Relaxed structures from a DFT study of SiH3Cl adsorbed on Si-terminated C54-TiSi2(111) precovered with 10.3 Cl per nm²

They can include metastable forms and reference structures, such as a clean host or a free molecule. Learned potentials proposed many of the starting structures, and made any amorphous part.

A slab (Cl15H3Si49Ti24), relaxed in rev-vdW-DF2 with the first 30 atoms held:
91
Lattice="11.8869 0 0 -3.2621 11.4608 0 0 0 27.5" pbc="T T F"
Si 0.07 2.651 6
Si 6.014 2.651 6
Si 2.945 6.471 6
Si 8.889 6.471 6
Si -0.123 10.292 6
Si 5.82 10.292 6
Si 3.042 1.896 6.934
Si 8.986 1.896 6.934
Si -0.026 5.716 6.934
Si 5.917 5.716 6.934
Si 2.849 9.536 6.934
Si 8.792 9.536 6.934
Ti 5.072 0.384 7.256
Ti 11.016 0.384 7.256
Ti 2.004 4.204 7.256
Ti 7.947 4.204 7.256
Ti -1.065 8.024 7.256
Ti 4.879 8.024 7.256
Ti -0.968 3.448 8.19
Ti 4.975 3.448 8.19
Ti 1.907 7.269 8.19
Ti 7.85 7.269 8.19
Ti -1.162 11.089 8.19
Ti 4.782 11.089 8.19
Si 1.062 1.936 8.512
Si 7.005 1.936 8.512
Si 3.937 5.757 8.512
Si 9.88 5.757 8.512
Si 0.868 9.577 8.512
Si 6.812 9.577 8.512
Si 3.941 1.236 9.446
Si 9.943 1.187 9.429
Si 0.964 5.017 9.408
Si 6.893 5.01 9.439
Si -2.133 8.83 9.422
Si 3.8 8.834 9.433
Si 8.908 3.438 9.714
Si 2.933 3.494 9.706
Si -0.158 7.248 9.652
Si 5.772 7.273 9.719
Si 2.649 11.146 9.663
Si 8.636 11.09 9.683
Si -0.015 2.671 10.559
Si 8.846 6.487 10.645
Si -0.273 10.311 10.552
Si 5.994 2.739 10.688
Si 5.785 10.335 10.71
Si 2.91 6.575 10.82
Ti -1.024 4.978 10.979
Ti 4.853 5.001 11.038
Ti 7.715 8.722 10.951
Ti 1.746 8.837 11.015
Ti 7.979 1.182 11.098
Ti 2.002 1.139 11.21
Ti 10.941 0.369 11.944
Ti 1.85 4.178 11.909
Ti 7.969 4.155 11.932
Ti -1.204 7.967 11.875
Si 3.64 10.335 11.868
Ti 4.84 0.337 12.031
Si 3.981 2.765 12.035
Si 6.834 6.331 11.95
Ti 4.845 8.088 12.002
Si 0.826 6.531 12.063
Si -2.317 10.188 12.081
Si 10.065 2.746 12.23
Si 6.759 1.764 13.149
Si 0.44 2.385 13.111
Si 0.373 9.476 13.151
Si 9.666 5.483 13.301
Cl 6.953 8.065 13.322
Si 4.26 5.145 13.403
Cl 2.867 0.283 13.498
Si 8.961 0.576 13.497
Cl 1.439 5.521 13.984
Cl 8.507 10.703 14.045
Cl -2.081 7.515 14.148
Cl 4.724 10.022 14.071
Cl 7.124 3.555 14.252
Cl 4.095 7.116 14.321
Cl 5.693 0.639 14.632
Cl 10.283 4.625 15.127
Cl 0.917 9.153 15.146
Cl 0.814 2.259 15.185
Cl 4.104 4.044 15.182
Cl 9.207 1.179 15.478
H 7.156 6.113 15.607
Cl 6.955 8.72 16.853
Si 7.032 6.654 16.989
H 5.773 6.176 17.616
H 8.219 6.279 17.798

A slab (Cl15H3Si49Ti24), relaxed in rev-vdW-DF2 with the first 30 atoms held:
91
Lattice="11.8869 0 0 -3.2621 11.4608 0 0 0 27.5" pbc="T T F"
Si 0.07 2.651 6
Si 6.014 2.651 6
Si 2.945 6.471 6
Si 8.889 6.471 6
Si -0.123 10.292 6
Si 5.82 10.292 6
Si 3.042 1.896 6.934
Si 8.986 1.896 6.934
Si -0.026 5.716 6.934
Si 5.917 5.716 6.934
Si 2.849 9.536 6.934
Si 8.792 9.536 6.934
Ti 5.072 0.384 7.256
Ti 11.016 0.384 7.256
Ti 2.004 4.204 7.256
Ti 7.947 4.204 7.256
Ti -1.065 8.024 7.256
Ti 4.879 8.024 7.256
Ti -0.968 3.448 8.19
Ti 4.975 3.448 8.19
Ti 1.907 7.269 8.19
Ti 7.85 7.269 8.19
Ti -1.162 11.089 8.19
Ti 4.782 11.089 8.19
Si 1.062 1.936 8.512
Si 7.005 1.936 8.512
Si 3.937 5.757 8.512
Si 9.88 5.757 8.512
Si 0.868 9.577 8.512
Si 6.812 9.577 8.512
Si 3.941 1.236 9.446
Si 9.943 1.187 9.429
Si 0.964 5.016 9.408
Si 6.893 5.01 9.439
Si -2.133 8.83 9.422
Si 3.8 8.834 9.433
Si 8.908 3.438 9.714
Si 2.933 3.494 9.706
Si -0.158 7.248 9.652
Si 5.772 7.273 9.719
Si 2.649 11.146 9.663
Si 8.636 11.09 9.682
Si -0.015 2.671 10.559
Si 8.846 6.487 10.644
Si -0.273 10.311 10.552
Si 5.993 2.739 10.688
Si 5.785 10.335 10.71
Si 2.91 6.575 10.82
Ti -1.024 4.978 10.979
Ti 4.852 5.001 11.038
Ti 7.715 8.722 10.951
Ti 1.746 8.836 11.014
Ti 7.978 1.182 11.098
Ti 2.002 1.14 11.21
Ti 10.941 0.369 11.944
Ti 1.849 4.177 11.909
Ti 7.969 4.155 11.932
Ti -1.204 7.966 11.875
Si 3.64 10.335 11.868
Ti 4.84 0.337 12.032
Si 3.981 2.765 12.035
Si 6.834 6.331 11.95
Ti 4.845 8.088 12.002
Si 0.826 6.531 12.063
Si -2.316 10.188 12.08
Si 10.065 2.746 12.23
Si 6.759 1.763 13.15
Si 0.44 2.385 13.111
Si 0.373 9.476 13.15
Si 9.666 5.483 13.301
Cl 6.953 8.065 13.321
Si 4.259 5.144 13.403
Cl 2.867 0.283 13.497
Si 8.961 0.576 13.497
Cl 1.439 5.521 13.984
Cl 8.507 10.702 14.045
Cl -2.081 7.516 14.148
Cl 4.724 10.02 14.07
Cl 7.124 3.554 14.252
Cl 4.097 7.114 14.322
Cl 5.694 0.638 14.632
Cl 10.282 4.625 15.127
Cl 0.916 9.153 15.146
Cl 0.813 2.259 15.185
Cl 4.103 4.042 15.181
Cl 9.206 1.176 15.479
H 7.151 6.117 15.602
Cl 6.956 8.721 16.854
Si 7.058 6.655 16.987
H 5.819 6.163 17.645
H 8.27 6.292 17.765

A slab (Cl15H3Si49Ti24), relaxed in rev-vdW-DF2 with the first 30 atoms held:
91
Lattice="11.8869 0 0 -3.2621 11.4608 0 0 0 27.5" pbc="T T F"
Si 0.07 2.651 6
Si 6.014 2.651 6
Si 2.945 6.471 6
Si 8.889 6.471 6
Si -0.123 10.292 6
Si 5.82 10.292 6
Si 3.042 1.896 6.934
Si 8.986 1.896 6.934
Si -0.026 5.716 6.934
Si 5.917 5.716 6.934
Si 2.849 9.536 6.934
Si 8.792 9.536 6.934
Ti 5.072 0.384 7.256
Ti 11.016 0.384 7.256
Ti 2.004 4.204 7.256
Ti 7.947 4.204 7.256
Ti -1.065 8.024 7.256
Ti 4.879 8.024 7.256
Ti -0.968 3.448 8.19
Ti 4.975 3.448 8.19
Ti 1.907 7.269 8.19
Ti 7.85 7.269 8.19
Ti -1.162 11.089 8.19
Ti 4.782 11.089 8.19
Si 1.062 1.936 8.512
Si 7.005 1.936 8.512
Si 3.937 5.757 8.512
Si 9.88 5.757 8.512
Si 0.868 9.577 8.512
Si 6.812 9.577 8.512
Si 9.964 1.192 9.412
Si 0.94 5.022 9.404
Si -2.13 8.848 9.432
Si 3.973 1.21 9.46
Si 6.887 5.015 9.459
Si 3.772 8.853 9.463
Si -0.193 7.261 9.646
Si 8.888 3.447 9.711
Si 2.91 3.485 9.681
Si 5.786 7.274 9.693
Si 2.711 11.142 9.724
Si 8.644 11.092 9.677
Si -0.035 2.653 10.563
Si -0.211 10.302 10.576
Si 2.863 6.512 10.683
Si 8.821 6.501 10.655
Si 5.773 10.36 10.66
Si 6.007 2.77 10.772
Ti 8 1.232 11.008
Ti -1.059 4.947 11.009
Ti 7.711 8.75 10.96
Ti 4.858 5.039 11.107
Ti 2.014 1.153 11.207
Ti 1.86 8.866 11.29
Ti 10.948 0.345 11.932
Ti 1.793 4.182 11.86
Si 0.759 6.511 11.909
Ti -1.236 7.973 11.912
Ti 4.74 8.028 11.867
Ti 4.891 0.296 12.03
Si 3.949 2.793 12.031
Ti 7.965 4.187 11.956
Si 6.828 6.395 12.019
Si -2.295 10.204 12.089
Si 3.875 10.475 12.125
Si 9.992 2.662 12.208
Si 6.941 1.675 13.144
Si 0.364 2.436 13.121
Si 0.242 9.564 13.245
Si 9.644 5.526 13.331
Si 8.886 0.04 13.373
Cl 6.691 8.194 13.389
Cl 2.876 0.365 13.476
Cl 3.051 8.163 13.523
Si 4.261 5.071 13.649
Cl 2.031 5.273 14.112
Cl 9.649 7.559 14.124
Cl 8.605 10.71 14.053
Cl 7.276 3.42 14.329
Cl 5.795 0.405 14.499
Cl 4.121 3.105 14.635
Cl 10.429 4.731 15.109
Cl 0.679 2.215 15.196
Cl 5.044 6.06 15.332
Cl 0.481 9.315 15.308
Cl 9.031 0.496 15.437
Cl 3.931 9.017 16.985
H 6.027 0.166 17.523
Si 3.616 10.637 18.235
H 4.933 11.232 18.581
H 2.926 10.146 19.456

A slab (Cl15H3Si49Ti24), relaxed in rev-vdW-DF2 with the first 30 atoms held:
91
Lattice="11.8869 0 0 -3.2621 11.4608 0 0 0 27.5" pbc="T T F"
Si 0.07 2.651 6
Si 6.014 2.651 6
Si 2.945 6.471 6
Si 8.889 6.471 6
Si -0.123 10.292 6
Si 5.82 10.292 6
Si 3.042 1.896 6.934
Si 8.986 1.896 6.934
Si -0.026 5.716 6.934
Si 5.917 5.716 6.934
Si 2.849 9.536 6.934
Si 8.792 9.536 6.934
Ti 5.072 0.384 7.256
Ti 11.016 0.384 7.256
Ti 2.004 4.204 7.256
Ti 7.947 4.204 7.256
Ti -1.065 8.024 7.256
Ti 4.879 8.024 7.256
Ti -0.968 3.448 8.19
Ti 4.975 3.448 8.19
Ti 1.907 7.269 8.19
Ti 7.85 7.269 8.19
Ti -1.162 11.089 8.19
Ti 4.782 11.089 8.19
Si 1.062 1.936 8.512
Si 7.005 1.936 8.512
Si 3.937 5.757 8.512
Si 9.88 5.757 8.512
Si 0.868 9.577 8.512
Si 6.812 9.577 8.512
Si 9.956 1.202 9.41
Si 0.95 5.026 9.4
Si 6.881 5.004 9.448
Si -2.136 8.861 9.431
Si 3.969 1.205 9.459
Si 3.782 8.835 9.457
Si -0.199 7.273 9.639
Si 2.91 3.478 9.672
Si 8.889 3.457 9.714
Si 5.787 7.257 9.678
Si 2.696 11.136 9.683
Si 8.631 11.102 9.697
Si -0.03 2.663 10.56
Si -0.242 10.293 10.577
Si 2.859 6.483 10.663
Si 8.838 6.525 10.655
Si 5.744 10.339 10.711
Si 6.031 2.733 10.777
Ti -1.059 4.966 10.967
Ti 7.701 8.748 10.954
Ti 8.072 1.226 11.072
Ti 4.862 5.026 11.108
Ti 2.005 1.158 11.21
Ti 1.834 8.85 11.261
Ti 4.723 8.01 11.838
Ti 4.869 0.383 11.903
Ti 1.797 4.194 11.863
Si 0.74 6.501 11.888
Ti -1.232 8.01 11.919
Ti 10.901 0.38 11.966
Si 3.934 2.805 11.957
Ti 7.961 4.163 11.986
Si 6.826 6.387 11.973
Si -2.333 10.23 12.108
Si 3.715 10.526 12.065
Si 10.088 2.778 12.235
Si 0.446 2.392 13.131
Si 6.647 1.681 13.168
Si 9.694 5.535 13.309
Cl 6.718 8.155 13.34
Si 0.285 9.61 13.25
Cl 2.979 8.009 13.415
Cl 3.038 0.356 13.563
Si 8.879 0.773 13.62
Si 4.29 4.949 13.774
Cl 2.033 5.185 14.114
Cl 9.664 7.578 14.122
Cl 8.457 10.726 14.065
Cl 7.126 3.621 14.217
Cl 4.661 10.36 14.346
Cl 4.117 3.123 14.933
Cl -1.342 4.784 15.072
Cl 0.79 2.176 15.194
Cl 0.658 9.312 15.291
Cl 4.979 6.168 15.354
H 5.93 0.753 15.524
Cl 9.312 1.516 15.516
Si 5.708 0.842 17
H 4.253 0.778 17.299
H 6.319 2.088 17.531
Cl 3.379 10.674 17.868

A slab (Cl14Si48Ti24), relaxed in rev-vdW-DF2 with the first 30 atoms held:
86
Lattice="11.8869 0 0 -3.2621 11.4608 0 0 0 27.5" pbc="T T F"
Si 0.07 2.651 6
Si 6.014 2.651 6
Si 2.945 6.471 6
Si 8.889 6.471 6
Si -0.123 10.292 6
Si 5.82 10.292 6
Si 3.042 1.896 6.934
Si 8.986 1.896 6.934
Si -0.026 5.716 6.934
Si 5.917 5.716 6.934
Si 2.849 9.536 6.934
Si 8.792 9.536 6.934
Ti 5.072 0.384 7.256
Ti 11.016 0.384 7.256
Ti 2.004 4.204 7.256
Ti 7.947 4.204 7.256
Ti -1.065 8.024 7.256
Ti 4.879 8.024 7.256
Ti -0.968 3.448 8.19
Ti 4.975 3.448 8.19
Ti 1.907 7.269 8.19
Ti 7.85 7.269 8.19
Ti -1.162 11.089 8.19
Ti 4.782 11.089 8.19
Si 1.062 1.936 8.512
Si 7.005 1.936 8.512
Si 3.937 5.757 8.512
Si 9.88 5.757 8.512
Si 0.868 9.577 8.512
Si 6.812 9.577 8.512
Si 3.941 1.236 9.445
Si 9.941 1.186 9.429
Si 0.965 5.016 9.407
Si 6.893 5.011 9.438
Si -2.135 8.83 9.423
Si 3.8 8.835 9.434
Si 8.907 3.437 9.712
Si 2.933 3.494 9.705
Si -0.158 7.248 9.651
Si 5.773 7.274 9.719
Si 2.649 11.148 9.662
Si 8.636 11.091 9.683
Si -0.015 2.669 10.559
Si 8.846 6.487 10.645
Si -0.273 10.311 10.552
Si 5.994 2.74 10.687
Si 5.789 10.334 10.714
Si 2.91 6.575 10.818
Ti -1.025 4.976 10.974
Ti 4.852 5.001 11.035
Ti 7.715 8.719 10.957
Ti 1.745 8.835 11.015
Ti 7.979 1.183 11.101
Ti 2.003 1.139 11.211
Ti 10.941 0.368 11.945
Ti 1.847 4.175 11.907
Ti 7.969 4.155 11.929
Si 6.832 6.33 11.948
Ti -1.202 7.968 11.874
Si 3.64 10.335 11.86
Ti 4.843 0.341 12.031
Si 3.982 2.767 12.034
Ti 4.845 8.088 12.004
Si 0.824 6.528 12.059
Si -2.317 10.187 12.081
Si 10.066 2.746 12.226
Si 0.441 2.38 13.11
Si 0.372 9.482 13.149
Si 6.761 1.776 13.151
Si 9.673 5.479 13.297
Cl 6.946 8.041 13.349
Si 4.254 5.151 13.397
Cl 2.871 0.286 13.498
Si 8.957 0.576 13.498
Cl 1.43 5.515 13.98
Cl -2.07 7.51 14.143
Cl 4.739 10.03 14.086
Cl 8.506 10.702 14.05
Cl 7.127 3.57 14.253
Cl 4.07 7.123 14.304
Cl 5.697 0.647 14.631
Cl 10.284 4.62 15.119
Cl 0.918 9.16 15.143
Cl 0.817 2.259 15.183
Cl 4.102 4.052 15.173
Cl 9.209 1.197 15.471
